Relaxed surfaces of Pt3Ni2Ir3 (P4/nmm)

Miller indices refer to the conventional cell with roughly a = 2.7 Å, c = 29.8 Å. A slab's termination, or an adsorbate's site, needn't be the most stable one. Unless it was free, the lattice is the bulk crystal's, which may come from another functional.

A (001) slab (6 Ir, 4 Ni and 6 Pt atoms, net moment 5.9 μB), relaxed in r2SCAN:
16
Lattice="2.7221 0 0 0 2.7221 0 0 0 42.0285" pbc="T T F"
Pt 2.042 2.042 7.189
Ni 0.681 0.681 8.895
Pt 2.042 2.042 10.693
Ni 0.681 0.681 12.467
Pt 2.042 2.042 14.244
Ir 0.681 0.681 16.255
Ir 2.042 2.042 18.122
Ir 0.681 0.681 20.052
Ir 2.042 2.042 21.976
Ir 0.681 0.681 23.906
Ir 2.042 2.042 25.773
Pt 0.681 0.681 27.784
Ni 2.042 2.042 29.561
Pt 0.681 0.681 31.336
Ni 2.042 2.042 33.133
Pt 0.681 0.681 34.84

A (001) slab with H2O added as an adsorbate (2 H, 30 Ir, 20 Ni, 1 O and 30 Pt atoms, net moment 29.8 μB), relaxed in r2SCAN with the first 40 atoms held:
83
Lattice="2.7221 5.4442 0 -5.4442 2.7221 0 0 0 42.0285" pbc="T T F"
Pt -3.403 2.042 5.939
Pt -0.681 2.042 5.939
Pt -3.403 4.764 5.939
Pt -0.681 4.764 5.939
Pt 2.042 4.764 5.939
Ni -4.764 3.403 7.645
Ni -2.042 3.403 7.645
Ni 0.681 3.403 7.645
Ni -2.042 6.125 7.645
Ni 0.681 6.125 7.645
Pt -3.403 2.042 9.443
Pt -0.681 2.042 9.443
Pt -3.403 4.764 9.443
Pt -0.681 4.764 9.443
Pt 2.042 4.764 9.443
Ni -4.764 3.403 11.217
Ni -2.042 3.403 11.217
Ni 0.681 3.403 11.217
Ni -2.042 6.125 11.217
Ni 0.681 6.125 11.217
Pt -3.403 2.042 12.994
Pt -0.681 2.042 12.994
Pt -3.403 4.764 12.994
Pt -0.681 4.764 12.994
Pt 2.042 4.764 12.994
Ir -4.764 3.403 15.005
Ir -2.042 3.403 15.005
Ir 0.681 3.403 15.005
Ir -2.042 6.125 15.005
Ir 0.681 6.125 15.005
Ir -3.403 2.042 16.872
Ir -0.681 2.042 16.872
Ir -3.403 4.764 16.872
Ir -0.681 4.764 16.872
Ir 2.042 4.764 16.872
Ir -4.764 3.403 18.802
Ir -2.042 3.403 18.802
Ir 0.681 3.403 18.802
Ir -2.042 6.125 18.802
Ir 0.681 6.125 18.802
Ir -3.402 2.042 20.726
Ir -0.681 2.042 20.728
Ir -3.404 4.763 20.727
Ir -0.681 4.765 20.728
Ir 2.042 4.763 20.729
Ir -4.764 3.404 22.659
Ir -2.041 3.402 22.66
Ir 0.681 3.403 22.658
Ir -2.042 6.124 22.659
Ir 0.68 6.124 22.659
Ir -3.402 2.041 24.527
Ir -0.68 2.041 24.526
Ir -3.403 4.764 24.528
Ir -0.679 4.764 24.527
Ir 2.041 4.763 24.526
Pt -4.767 3.412 26.533
Pt -2.039 3.398 26.526
Pt -2.043 6.13 26.534
Pt 0.672 6.119 26.543
Pt 0.684 3.402 26.556
Ni -3.405 2.039 28.326
Ni -0.68 2.046 28.326
Ni -3.397 4.77 28.329
Ni -0.679 4.766 28.332
Ni 2.04 4.752 28.327
Pt -4.755 3.378 30.08
Pt -2.028 3.401 30.103
Pt 0.686 3.4 30.14
Pt -2.039 6.111 30.125
Pt 0.699 6.132 30.104
Ni -3.405 2.048 31.911
Ni -0.644 1.999 31.923
Ni -3.44 4.717 31.908
Ni -0.664 4.776 31.897
Ni 2.061 4.795 31.917
Pt -2.044 3.412 33.607
Pt 0.669 3.434 33.615
Pt -2.07 6.115 33.598
Pt 0.636 6.149 33.622
Pt -4.792 3.434 33.692
O -4.417 2.994 36.118
H -3.453 3.069 36.054
H -1.859 7.486 36.066

A (001) slab with NH3 added as an adsorbate (3 H, 30 Ir, 1 N, 20 Ni and 30 Pt atoms, net moment 29.5 μB), relaxed in r2SCAN with the first 40 atoms held:
84
Lattice="2.7221 5.4442 0 -5.4442 2.7221 0 0 0 42.0285" pbc="T T F"
Pt -3.403 2.042 5.939
Pt -0.681 2.042 5.939
Pt -3.403 4.764 5.939
Pt -0.681 4.764 5.939
Pt 2.042 4.764 5.939
Ni -4.764 3.403 7.645
Ni -2.042 3.403 7.645
Ni 0.681 3.403 7.645
Ni -2.042 6.125 7.645
Ni 0.681 6.125 7.645
Pt -3.403 2.042 9.443
Pt -0.681 2.042 9.443
Pt -3.403 4.764 9.443
Pt -0.681 4.764 9.443
Pt 2.042 4.764 9.443
Ni -4.764 3.403 11.217
Ni -2.042 3.403 11.217
Ni 0.681 3.403 11.217
Ni -2.042 6.125 11.217
Ni 0.681 6.125 11.217
Pt -3.403 2.042 12.994
Pt -0.681 2.042 12.994
Pt -3.403 4.764 12.994
Pt -0.681 4.764 12.994
Pt 2.042 4.764 12.994
Ir -4.764 3.403 15.005
Ir -2.042 3.403 15.005
Ir 0.681 3.403 15.005
Ir -2.042 6.125 15.005
Ir 0.681 6.125 15.005
Ir -3.403 2.042 16.872
Ir -0.681 2.042 16.872
Ir -3.403 4.764 16.872
Ir -0.681 4.764 16.872
Ir 2.042 4.764 16.872
Ir -4.764 3.403 18.802
Ir -2.042 3.403 18.802
Ir 0.681 3.403 18.802
Ir -2.042 6.125 18.802
Ir 0.681 6.125 18.802
Ir -3.402 2.042 20.73
Ir -0.679 2.04 20.727
Ir -3.402 4.765 20.726
Ir -0.681 4.763 20.728
Ir 2.04 4.764 20.727
Ir -4.764 3.402 22.659
Ir -2.043 3.403 22.659
Ir 0.681 3.403 22.66
Ir -2.04 6.123 22.658
Ir 0.681 6.126 22.658
Ir -3.402 2.041 24.524
Ir -0.682 2.041 24.527
Ir -3.403 4.764 24.527
Ir -0.68 4.765 24.527
Ir 2.042 4.763 24.527
Pt -4.771 3.398 26.534
Pt -2.047 3.404 26.542
Pt 0.683 3.407 26.522
Pt -2.035 6.115 26.542
Pt 0.684 6.13 26.552
Ni -3.397 2.044 28.33
Ni -0.683 2.045 28.325
Ni -3.409 4.758 28.326
Ni -0.679 4.767 28.325
Ni 2.045 4.759 28.327
Pt -4.756 3.404 30.1
Pt -2.032 3.397 30.109
Pt 0.679 3.396 30.106
Pt -2.047 6.133 30.109
Pt 0.674 6.114 30.121
Ni -3.403 2.043 31.892
Ni -0.671 2.057 31.905
Ni -0.658 4.744 31.909
Ni 2.02 4.737 31.909
Ni -3.418 4.772 31.905
Pt -4.783 3.38 33.586
Pt -2.072 3.425 33.599
Pt -2.018 6.111 33.595
Pt 0.696 6.156 33.603
Pt 0.682 3.42 33.73
N 0.646 3.208 35.883
H -0.15 2.633 36.134
H -3.938 5.479 36.172
H 0.567 4.125 36.307
